Relaxed crystal structures

LiAgGaF6 (C2/c), relaxed in r2SCAN:
{"group": "C2/c", "cell": {"a": 5.153, "b": 8.65, "c": 9.51, "beta": 95.33}, "sites": [["Ag", "4a", 0, 0, 0], ["Li", "4e", 0, 0.3362, 0.25], ["Ga", "4e", 0, 0.662, 0.25], ["F", "8f", 0.1488, 0.1821, 0.6406], ["F", "8f", 0.1711, 0.826, 0.6359], ["F", "8f", 0.6221, 0.9931, 0.6397]]}

LiCuMgF6 (P-31c), relaxed in r2SCAN:
{"group": "P-31c", "cell": {"a": 4.896, "c": 8.647}, "sites": [["Li", "2c", "1/3", "2/3", 0.25], ["Cu", "2b", 0, 0, 0], ["Mg", "2d", "2/3", "1/3", 0.25], ["F", "12i", 0.0019, 0.3213, 0.6243]]}

LiTlPdF6 (P-31c), relaxed in r2SCAN:
{"group": "P-31c", "cell": {"a": 5.392, "c": 9.184}, "sites": [["Li", "2c", "1/3", "2/3", 0.25], ["Pd", "2b", 0, 0, 0], ["Tl", "2d", "2/3", "1/3", 0.25], ["F", "12i", -0.0227, 0.3274, 0.6297]]}

LiAgCuF4 (I-4), relaxed in r2SCAN:
{"group": "I-4", "cell": {"a": 5.673, "c": 5.739}, "sites": [["Cu", "2a", 0, 0, 0], ["Ag", "2b", 0, 0, 0.5], ["Li", "2d", 0, 0.5, 0.75], ["F", "8g", 0.2855, 0.1555, 0.0628]]}

LiMoN2F4 (I-4), relaxed in r2SCAN:
{"group": "I-4", "cell": {"a": 6.58, "c": 5.029}, "sites": [["Mo", "2a", 0, 0, 0], ["N", "4e", 0, 0, 0.3861], ["Li", "2d", 0, 0.5, 0.75], ["F", "8g", 0.2897, 0.0597, 0.0108]]}

LiVN2F4 (I-4), relaxed in r2SCAN:
{"group": "I-4", "cell": {"a": 6.322, "c": 5.241}, "sites": [["V", "2a", 0, 0, 0], ["N", "4e", 0, 0, 0.3953], ["Li", "2d", 0, 0.5, 0.75], ["F", "8g", 0.2844, 0.0775, 0.0247]]}

LiMoNF5 (P-1), relaxed in r2SCAN:
{"group": "P-1", "cell": {"a": 5.321, "b": 4.999, "c": 8.961, "alpha": 95.01, "beta": 102.72, "gamma": 90.43}, "sites": [["Mo", "2i", 0.1283, 0.2114, 0.2588], ["N", "2i", 0.0312, 0.0561, 0.0635], ["Li", "2i", 0.6583, 0.7028, 0.329], ["F", "2i", 0.2365, 0.3708, 0.4695], ["F", "2i", 0.3594, 0.9367, 0.324], ["F", "2i", 0.9133, 0.512, 0.2246], ["F", "2i", 0.4053, 0.4166, 0.22], ["F", "2i", 0.8639, 0.035, 0.3273]]}

LiTcNF5 (P-1), relaxed in r2SCAN:
{"group": "P-1", "cell": {"a": 5.364, "b": 4.847, "c": 8.807, "alpha": 91.83, "beta": 101.77, "gamma": 90.26}, "sites": [["Tc", "2i", 0.1396, 0.2451, 0.2774], ["N", "2i", 0.0289, 0.0557, 0.0564], ["Li", "2i", 0.6553, 0.7162, 0.3153], ["F", "2i", 0.2399, 0.4048, 0.4767], ["F", "2i", 0.3576, 0.9377, 0.3311], ["F", "2i", 0.9152, 0.5465, 0.2093], ["F", "2i", 0.4097, 0.4315, 0.207], ["F", "2i", 0.8594, 0.0551, 0.333]]}

LiReNF5 (P-1), relaxed in r2SCAN:
{"group": "P-1", "cell": {"a": 5.333, "b": 4.916, "c": 8.757, "alpha": 93.92, "beta": 102.13, "gamma": 90.31}, "sites": [["Re", "2i", 0.1302, 0.2191, 0.2574], ["N", "2i", 0.0326, 0.0592, 0.0632], ["Li", "2i", 0.6591, 0.7102, 0.3242], ["F", "2i", 0.2355, 0.3804, 0.4658], ["F", "2i", 0.3583, 0.9341, 0.3301], ["F", "2i", 0.9195, 0.5333, 0.2185], ["F", "2i", 0.4143, 0.4194, 0.214], ["F", "2i", 0.8603, 0.0504, 0.3334]]}

Li2MoNF5 (P-1), relaxed in r2SCAN:
{"group": "P-1", "cell": {"a": 5.376, "b": 5.057, "c": 8.771, "alpha": 95.69, "beta": 98.6, "gamma": 89.81}, "sites": [["Mo", "2i", 0.1469, 0.2108, 0.2558], ["N", "2i", 0.0419, 0.0548, 0.0629], ["Li", "2i", 0.6427, 0.698, 0.3085], ["Li", "2i", 0.8782, 0.2547, 0.5538], ["F", "2i", 0.2294, 0.3869, 0.4805], ["F", "2i", 0.3567, 0.9149, 0.3403], ["F", "2i", 0.9549, 0.547, 0.2427], ["F", "2i", 0.4442, 0.3993, 0.2186], ["F", "2i", 0.877, 0.0433, 0.3578]]}

Li2MoNF5 (P-1), relaxed in r2SCAN:
{"group": "P-1", "cell": {"a": 5.111, "b": 5.694, "c": 9.311, "alpha": 74.1, "beta": 98.48, "gamma": 112.27}, "sites": [["Mo", "2i", 0.2351, 0.8431, 0.231], ["N", "2i", 0.0585, 0.9631, 0.0579], ["Li", "2i", 0.965, 0.2752, 0.2478], ["Li", "2i", 0.5157, 0.4146, 0.3709], ["F", "2i", 0.4282, 0.6952, 0.4182], ["F", "2i", 0.6188, 0.0946, 0.1836], ["F", "2i", 0.8872, 0.536, 0.3131], ["F", "2i", 0.2035, 0.0873, 0.3439], ["F", "2i", 0.2972, 0.5608, 0.1691]]}

Li2MoNF5 (P1), relaxed in r2SCAN:
{"group": "P1", "cell": {"a": 5.374, "b": 4.988, "c": 8.787, "alpha": 94.38, "beta": 101.13, "gamma": 90.15}, "sites": [["Mo", "1a", 0.1467, 0.2106, 0.2559], ["Mo", "1a", 0.8755, 0.7692, 0.7437], ["N", "1a", 0.0554, 0.0424, 0.0634], ["N", "1a", 0.9848, 0.9244, 0.937], ["Li", "1a", 0.677, 0.7059, 0.3022], ["Li", "1a", 0.3642, 0.277, 0.6975], ["Li", "1a", 0.8762, 0.2461, 0.5387], ["Li", "1a", 0.3658, 0.7399, 0.5257], ["F", "1a", 0.2271, 0.383, 0.4839], ["F", "1a", 0.7365, 0.6016, 0.5205], ["F", "1a", 0.3743, 0.9226, 0.3495], ["F", "1a", 0.6493, 0.0663, 0.6546], ["F", "1a", 0.9443, 0.5335, 0.2215], ["F", "1a", 0.0584, 0.4247, 0.7555], ["F", "1a", 0.4421, 0.4121, 0.2269], ["F", "1a", 0.5602, 0.5927, 0.7734], ["F", "1a", 0.8674, 0.0506, 0.3462], ["F", "1a", 0.1456, 0.9316, 0.6434]]}
